Relaxed structures from a DFT study of CH2CHCO adsorbed on Co(0001)

They can include metastable forms and reference structures, such as a clean host or a free molecule. Learned potentials proposed many of the starting structures, and made any amorphous part.

A slab (C3Co64H3O, net moment 102.8 μB), relaxed in rev-vdW-DF2 with the first 32 atoms held:
71
Lattice="9.913 0 0 -4.9565 8.5849 0 0 0 22.5" pbc="T T F"
Co 0 1.431 6
Co 2.478 1.431 6
Co 4.957 1.431 6
Co 7.435 1.431 6
Co -1.239 3.577 6
Co 1.239 3.577 6
Co 3.717 3.577 6
Co 6.196 3.577 6
Co -2.478 5.723 6
Co 0 5.723 6
Co 2.478 5.723 6
Co 4.957 5.723 6
Co -3.717 7.87 6
Co -1.239 7.87 6
Co 1.239 7.87 6
Co 3.717 7.87 6
Co 1.239 0.715 8.001
Co 3.717 0.715 8.001
Co 6.196 0.715 8.001
Co 8.674 0.715 8.001
Co 0 2.862 8.001
Co 2.478 2.862 8.001
Co 4.957 2.862 8.001
Co 7.435 2.862 8.001
Co -1.239 5.008 8.001
Co 1.239 5.008 8.001
Co 3.717 5.008 8.001
Co 6.196 5.008 8.001
Co -2.478 7.154 8.001
Co 0 7.154 8.001
Co 2.478 7.154 8.001
Co 4.957 7.154 8.001
Co 2.488 1.424 10.048
Co 7.437 1.431 10.041
Co 3.724 3.576 10.03
Co 6.216 3.575 10.039
Co -2.463 5.714 10.034
Co 0.004 5.726 10.027
Co 2.483 5.723 10.03
Co 4.962 5.714 10.03
Co -3.704 7.837 9.975
Co 1.246 7.869 10.033
Co 3.728 7.875 10.037
Co 0 1.436 10.05
Co 4.946 1.424 10.059
Co -1.215 3.57 10.059
Co 1.239 3.567 10.058
Co -1.237 7.886 10.057
Co 1.212 0.629 11.928
Co 6.171 0.71 11.964
Co 8.637 0.708 12.009
Co 2.533 2.917 11.99
Co 5.004 2.89 11.957
Co 7.451 2.872 11.996
Co -1.224 5.036 11.971
Co 1.237 5.034 11.965
Co 3.724 5.032 11.964
Co 6.207 5.022 11.974
Co -2.483 7.149 11.965
Co -0.007 7.172 11.972
Co 2.473 7.157 11.969
Co 4.963 7.153 11.955
Co 3.711 0.74 12.118
Co 0.002 2.862 12.115
C 1.486 1.664 13.443
O 2.764 1.854 13.729
H 8.811 0.833 13.844
C -0.948 1.959 13.771
C 0.405 2.377 14.072
H 8.17 2.474 14.328
H 0.615 3.157 14.812

A slab (C3Co64H3O, net moment 102.7 μB), relaxed in rev-vdW-DF2 with the first 32 atoms held:
71
Lattice="9.913 0 0 -4.9565 8.5849 0 0 0 22.5" pbc="T T F"
Co 0 1.431 6
Co 2.478 1.431 6
Co 4.957 1.431 6
Co 7.435 1.431 6
Co -1.239 3.577 6
Co 1.239 3.577 6
Co 3.717 3.577 6
Co 6.196 3.577 6
Co -2.478 5.723 6
Co 0 5.723 6
Co 2.478 5.723 6
Co 4.957 5.723 6
Co -3.717 7.87 6
Co -1.239 7.87 6
Co 1.239 7.87 6
Co 3.717 7.87 6
Co 1.239 0.715 8.001
Co 3.717 0.715 8.001
Co 6.196 0.715 8.001
Co 8.674 0.715 8.001
Co 0 2.862 8.001
Co 2.478 2.862 8.001
Co 4.957 2.862 8.001
Co 7.435 2.862 8.001
Co -1.239 5.008 8.001
Co 1.239 5.008 8.001
Co 3.717 5.008 8.001
Co 6.196 5.008 8.001
Co -2.478 7.154 8.001
Co 0 7.154 8.001
Co 2.478 7.154 8.001
Co 4.957 7.154 8.001
Co 0.007 1.442 10.033
Co 2.476 1.441 10.039
Co -1.238 3.569 10.027
Co 3.722 3.568 10.041
Co 6.199 3.572 10.031
Co -2.475 5.719 10.03
Co 2.482 5.711 10.05
Co 4.953 5.72 10.037
Co -3.709 7.87 10.031
Co -1.238 7.865 10.028
Co 1.245 7.868 10.048
Co 3.745 7.888 9.976
Co 4.973 1.413 10.057
Co 7.426 1.412 10.056
Co 1.241 3.593 10.059
Co 0.013 5.72 10.059
Co 2.571 7.169 11.931
Co 1.225 0.715 11.974
Co 3.67 0.736 11.956
Co 8.688 0.707 11.962
Co 4.979 2.836 11.963
Co 7.427 2.838 11.972
Co -0.027 2.859 11.97
Co 2.466 2.866 12.002
Co -1.259 4.987 11.966
Co 3.745 4.973 12.009
Co 6.2 4.994 11.968
Co -2.502 7.143 11.964
Co -0.077 7.171 11.99
Co 4.958 7.152 11.957
Co 6.181 0.69 12.109
Co 1.241 5.009 12.112
C 1.537 6.87 13.445
O 0.732 7.883 13.727
C 2.497 4.618 13.769
H 3.549 5.049 13.845
C 1.458 5.579 14.072
H 2.449 3.672 14.326
H 0.675 5.368 14.808

A slab (C3Co64H3O, net moment 102.5 μB), relaxed in rev-vdW-DF2 with the first 32 atoms held:
71
Lattice="9.913 0 0 -4.9565 8.5849 0 0 0 22.5" pbc="T T F"
Co 0 1.431 6
Co 2.478 1.431 6
Co 4.957 1.431 6
Co 7.435 1.431 6
Co -1.239 3.577 6
Co 1.239 3.577 6
Co 3.717 3.577 6
Co 6.196 3.577 6
Co -2.478 5.723 6
Co 0 5.723 6
Co 2.478 5.723 6
Co 4.957 5.723 6
Co -3.717 7.87 6
Co -1.239 7.87 6
Co 1.239 7.87 6
Co 3.717 7.87 6
Co 1.239 0.715 8.001
Co 3.717 0.715 8.001
Co 6.196 0.715 8.001
Co 8.674 0.715 8.001
Co 0 2.862 8.001
Co 2.478 2.862 8.001
Co 4.957 2.862 8.001
Co 7.435 2.862 8.001
Co -1.239 5.008 8.001
Co 1.239 5.008 8.001
Co 3.717 5.008 8.001
Co 6.196 5.008 8.001
Co -2.478 7.154 8.001
Co 0 7.154 8.001
Co 2.478 7.154 8.001
Co 4.957 7.154 8.001
Co 0.017 1.422 10.042
Co 2.49 1.426 10.046
Co 4.953 1.424 10.041
Co 7.44 1.427 10.031
Co -1.228 3.556 9.997
Co 3.723 3.575 10.037
Co 6.203 3.573 10.033
Co -2.476 5.735 10.036
Co 0.005 5.709 10.047
Co 4.955 5.722 10.023
Co -3.694 7.861 10.046
Co 1.248 7.869 10.017
Co 3.731 7.871 10.026
Co 1.241 3.585 10.053
Co 2.469 5.711 10.056
Co -1.232 7.861 10.06
Co 1.234 0.722 11.984
Co 3.717 0.722 12.02
Co 6.209 0.729 11.958
Co 8.679 0.726 11.975
Co -0.012 2.862 11.969
Co 2.471 2.882 11.971
Co 4.952 2.861 11.975
Co 7.43 2.862 11.97
Co -1.304 4.947 11.975
Co 3.72 5.003 11.973
Co 6.17 4.999 11.963
Co 4.952 7.145 11.958
Co 0.086 7.172 11.964
Co 2.531 7.175 11.952
Co 1.244 5.016 12.09
Co -2.496 7.181 12.104
C -0.961 6.003 13.453
O 0.297 6.234 13.748
C -2.166 8.167 13.921
H 3.752 0.137 14.029
C -2.109 6.733 14.014
H 1.956 0.082 14.425
H -2.887 6.167 14.533

A slab (C3Co64H3O, net moment 102.9 μB), relaxed in rev-vdW-DF2 with the first 32 atoms held:
71
Lattice="9.913 0 0 -4.9565 8.5849 0 0 0 22.5" pbc="T T F"
Co 0 1.431 6
Co 2.478 1.431 6
Co 4.957 1.431 6
Co 7.435 1.431 6
Co -1.239 3.577 6
Co 1.239 3.577 6
Co 3.717 3.577 6
Co 6.196 3.577 6
Co -2.478 5.723 6
Co 0 5.723 6
Co 2.478 5.723 6
Co 4.957 5.723 6
Co -3.717 7.87 6
Co -1.239 7.87 6
Co 1.239 7.87 6
Co 3.717 7.87 6
Co 1.239 0.715 8.001
Co 3.717 0.715 8.001
Co 6.196 0.715 8.001
Co 8.674 0.715 8.001
Co 0 2.862 8.001
Co 2.478 2.862 8.001
Co 4.957 2.862 8.001
Co 7.435 2.862 8.001
Co -1.239 5.008 8.001
Co 1.239 5.008 8.001
Co 3.717 5.008 8.001
Co 6.196 5.008 8.001
Co -2.478 7.154 8.001
Co 0 7.154 8.001
Co 2.478 7.154 8.001
Co 4.957 7.154 8.001
Co 0.011 1.424 10.03
Co 7.443 1.424 10.025
Co -1.232 3.566 10.031
Co 1.25 3.566 10.036
Co 3.72 3.58 10.037
Co 6.208 3.573 10.027
Co -2.464 5.721 10.028
Co 0.02 5.698 10.012
Co 4.961 5.717 10.043
Co -3.719 7.865 10.034
Co -1.239 7.884 10.026
Co 3.704 7.856 10.049
Co 2.498 1.417 10.06
Co 4.953 1.422 10.061
Co 2.48 5.724 10.053
Co 1.255 7.861 10.054
Co -0.082 7.089 11.94
Co 1.256 0.709 11.98
Co 8.694 0.719 11.958
Co 6.211 0.778 11.989
Co 0.006 2.848 11.969
Co 2.496 2.838 11.969
Co 4.958 2.913 11.956
Co 7.446 2.874 11.962
Co -1.243 4.997 11.966
Co 1.238 4.973 11.998
Co 3.726 5.024 12
Co 6.203 5.015 11.97
Co -2.49 7.147 11.968
Co 4.968 7.165 11.97
Co 3.751 0.707 12.118
Co 2.487 7.151 12.112
C 0.728 7.838 13.444
O 5.21 0.449 13.747
H 1.3 5.179 13.846
C 2.196 5.873 13.769
C 1.89 7.254 14.067
H 3.046 5.439 14.315
H 2.466 7.832 14.796

A slab (C3Co64H3O, net moment 102.9 μB), relaxed in rev-vdW-DF2 with the first 32 atoms held:
71
Lattice="9.913 0 0 -4.9565 8.5849 0 0 0 22.5" pbc="T T F"
Co 0 1.431 6
Co 2.478 1.431 6
Co 4.957 1.431 6
Co 7.435 1.431 6
Co -1.239 3.577 6
Co 1.239 3.577 6
Co 3.717 3.577 6
Co 6.196 3.577 6
Co -2.478 5.723 6
Co 0 5.723 6
Co 2.478 5.723 6
Co 4.957 5.723 6
Co -3.717 7.87 6
Co -1.239 7.87 6
Co 1.239 7.87 6
Co 3.717 7.87 6
Co 1.239 0.715 8.001
Co 3.717 0.715 8.001
Co 6.196 0.715 8.001
Co 8.674 0.715 8.001
Co 0 2.862 8.001
Co 2.478 2.862 8.001
Co 4.957 2.862 8.001
Co 7.435 2.862 8.001
Co -1.239 5.008 8.001
Co 1.239 5.008 8.001
Co 3.717 5.008 8.001
Co 6.196 5.008 8.001
Co -2.478 7.154 8.001
Co 0 7.154 8.001
Co 2.478 7.154 8.001
Co 4.957 7.154 8.001
Co 0.004 1.426 10.042
Co 2.491 1.429 10.028
Co 4.976 1.406 10.012
Co -1.253 3.564 10.049
Co 1.237 3.574 10.034
Co 3.716 3.593 10.025
Co -2.471 5.717 10.025
Co 0.01 5.718 10.03
Co -3.706 7.866 10.027
Co -1.232 7.859 10.032
Co 1.25 7.859 10.037
Co 3.72 7.873 10.037
Co 7.436 1.432 10.053
Co 6.211 3.569 10.055
Co 2.497 5.711 10.059
Co 4.952 5.715 10.06
Co 4.871 2.8 11.938
Co 1.246 0.723 11.969
Co 3.714 0.706 11.965
Co 6.194 0.684 12
Co 8.682 0.732 11.999
Co 0.01 2.873 11.97
Co 2.465 2.856 11.968
Co -1.22 5.012 11.959
Co 1.255 5.003 11.98
Co 6.209 5.07 11.989
Co 0.005 7.142 11.969
Co 2.495 7.132 11.969
Co -2.467 7.168 11.962
Co 4.958 7.206 11.955
Co 7.445 2.858 12.114
Co 3.748 5.001 12.117
C 5.67 3.558 13.443
O 5.191 4.752 13.745
C 7.142 1.595 13.777
H 6.246 0.901 13.851
C 6.835 2.977 14.066
H 7.99 1.164 14.326
H 7.41 3.559 14.794
